Relaxed surfaces of N9Hf8Sc2Sn2 (R-3m)

Miller indices refer to the conventional cell with roughly a = 3.2 Å, c = 93.8 Å. A slab's termination, or an adsorbate's site, needn't be the most stable one. Unless it was free, the lattice is the bulk crystal's, which may come from another functional.

A (0001) slab (8 Hf, 9 N, 2 Sc and 2 Sn atoms), relaxed in RPBE:
21
Lattice="3.2381 0 0 -1.619 2.8042 0 0 0 43.6857" pbc="T T F"
Sn 0 0 7.419
Hf 1.619 0.935 10.031
N 0 1.869 11.321
Hf 0 0 12.601
N 1.619 0.935 13.948
Hf 0 1.869 15.297
N 0 0 16.561
Sc 1.619 0.935 17.886
N 0 1.869 19.242
Hf 0 0 20.52
N 1.619 0.935 21.843
Hf 0 1.869 23.165
N 0 0 24.444
Sc 1.619 0.935 25.8
N 0 1.869 27.125
Hf 0 0 28.389
N 1.619 0.935 29.738
Hf 0 1.869 31.085
N 0 0 32.365
Hf 1.619 0.935 33.655
Sn 0 1.869 36.267

A (0001) slab with O added as an adsorbate (32 Hf, 36 N, 1 O, 8 Sc and 8 Sn atoms), relaxed in RPBE with the first 44 atoms held:
85
Lattice="6.4761 0 0 -3.2381 5.6085 0 0 0 43.6857" pbc="T T F"
Sn 0 0 6.169
Sn 3.238 0 6.169
Sn -1.619 2.804 6.169
Sn 1.619 2.804 6.169
Hf 1.619 0.935 8.781
Hf 4.857 0.935 8.781
Hf 0 3.739 8.781
Hf 3.238 3.739 8.781
N 0 1.869 10.071
N 3.238 1.869 10.071
N -1.619 4.674 10.071
N 1.619 4.674 10.071
Hf 0 0 11.351
Hf 3.238 0 11.351
Hf -1.619 2.804 11.351
Hf 1.619 2.804 11.351
N 1.619 0.935 12.698
N 4.857 0.935 12.698
N 0 3.739 12.698
N 3.238 3.739 12.698
Hf 0 1.869 14.047
Hf 3.238 1.869 14.047
Hf -1.619 4.674 14.047
Hf 1.619 4.674 14.047
N 0 0 15.311
N 3.238 0 15.311
N -1.619 2.804 15.311
N 1.619 2.804 15.311
Sc 1.619 0.935 16.636
Sc 4.857 0.935 16.636
Sc 0 3.739 16.636
Sc 3.238 3.739 16.636
N 0 1.869 17.992
N 3.238 1.869 17.992
N -1.619 4.674 17.992
N 1.619 4.674 17.992
Hf 0 0 19.27
Hf 3.238 0 19.27
Hf -1.619 2.804 19.27
Hf 1.619 2.804 19.27
N 1.619 0.935 20.593
N 4.857 0.935 20.593
N 0 3.739 20.593
N 3.238 3.739 20.593
Hf 0 1.869 21.915
Hf 3.237 1.869 21.915
Hf -1.619 4.674 21.915
Hf 1.619 4.674 21.914
N 1.618 2.804 23.195
N 4.856 2.804 23.194
N -0.001 5.608 23.195
N 3.237 5.608 23.196
Sc 1.616 0.933 24.548
Sc 4.856 0.934 24.548
Sc -0.001 3.738 24.548
Sc 3.237 3.738 24.548
N -0.003 1.869 25.876
N 3.236 1.868 25.876
N -1.621 4.672 25.876
N 1.617 4.673 25.876
Hf 1.616 2.802 27.141
Hf 4.855 2.803 27.14
Hf -0.003 5.607 27.141
Hf 3.235 5.607 27.138
N 1.615 0.932 28.488
N 4.854 0.934 28.494
N -0.003 3.737 28.488
N 3.236 3.737 28.494
Hf 0 1.869 29.835
Hf 3.232 1.866 29.844
Hf -1.62 4.675 29.835
Hf 1.614 4.671 29.841
N 3.235 0.002 31.121
N 1.619 2.801 31.121
N 4.856 2.804 31.097
N 3.223 5.6 31.109
Hf 1.586 0.916 32.413
Hf 4.86 0.957 32.417
Hf -0.011 3.732 32.405
Hf 3.259 3.731 32.417
Sn 1.529 4.622 34.781
Sn 3.159 1.824 34.896
Sn -0.077 1.827 35.247
Sn -1.694 4.629 35.247
O 2.846 5.382 36.163

A (0001) slab with O added as an adsorbate (32 Hf, 36 N, 1 O, 8 Sc and 8 Sn atoms), relaxed in RPBE with the first 44 atoms held:
85
Lattice="6.4761 0 0 -3.2381 5.6085 0 0 0 43.6857" pbc="T T F"
Sn 0 0 6.169
Sn 3.238 0 6.169
Sn -1.619 2.804 6.169
Sn 1.619 2.804 6.169
Hf 1.619 0.935 8.781
Hf 4.857 0.935 8.781
Hf 0 3.739 8.781
Hf 3.238 3.739 8.781
N 0 1.869 10.071
N 3.238 1.869 10.071
N -1.619 4.674 10.071
N 1.619 4.674 10.071
Hf 0 0 11.351
Hf 3.238 0 11.351
Hf -1.619 2.804 11.351
Hf 1.619 2.804 11.351
N 1.619 0.935 12.698
N 4.857 0.935 12.698
N 0 3.739 12.698
N 3.238 3.739 12.698
Hf 0 1.869 14.047
Hf 3.238 1.869 14.047
Hf -1.619 4.674 14.047
Hf 1.619 4.674 14.047
N 0 0 15.311
N 3.238 0 15.311
N -1.619 2.804 15.311
N 1.619 2.804 15.311
Sc 1.619 0.935 16.636
Sc 4.857 0.935 16.636
Sc 0 3.739 16.636
Sc 3.238 3.739 16.636
N 0 1.869 17.992
N 3.238 1.869 17.992
N -1.619 4.674 17.992
N 1.619 4.674 17.992
Hf 0 0 19.27
Hf 3.238 0 19.27
Hf -1.619 2.804 19.27
Hf 1.619 2.804 19.27
N 1.619 0.935 20.593
N 4.857 0.935 20.593
N 0 3.739 20.593
N 3.238 3.739 20.593
Hf 0 1.869 21.914
Hf 3.238 1.869 21.915
Hf -1.619 4.674 21.914
Hf 1.619 4.674 21.914
N 6.475 0 23.195
N -1.618 2.805 23.193
N 1.619 2.805 23.194
N 0 5.608 23.194
Sc 4.857 0.934 24.548
Sc 0 3.739 24.547
Sc 3.237 3.739 24.548
Sc 1.618 0.934 24.551
N 0 1.869 25.875
N 3.238 1.869 25.874
N -1.62 4.674 25.875
N 1.617 4.672 25.873
Hf 1.618 2.805 27.14
Hf 4.856 2.804 27.139
Hf 0 5.608 27.14
Hf 3.235 5.607 27.142
N 1.624 0.937 28.492
N 4.852 0.937 28.491
N -0.004 3.737 28.493
N 3.237 3.734 28.491
Hf -0.006 1.862 29.839
Hf 3.242 1.872 29.843
Hf -1.629 4.672 29.839
Hf 1.619 4.674 29.83
N 0.004 0.002 31.133
N -1.617 2.805 31.102
N 1.61 2.806 31.103
N -0.003 5.6 31.103
Hf 1.644 0.949 32.413
Hf 4.849 0.923 32.422
Hf 0.003 3.741 32.405
Hf 3.224 3.738 32.422
Sn -0.152 1.858 34.857
Sn -1.705 4.547 34.857
Sn 1.517 4.615 35.036
Sn 3.278 1.892 35.367
O 1.301 0.751 35.934
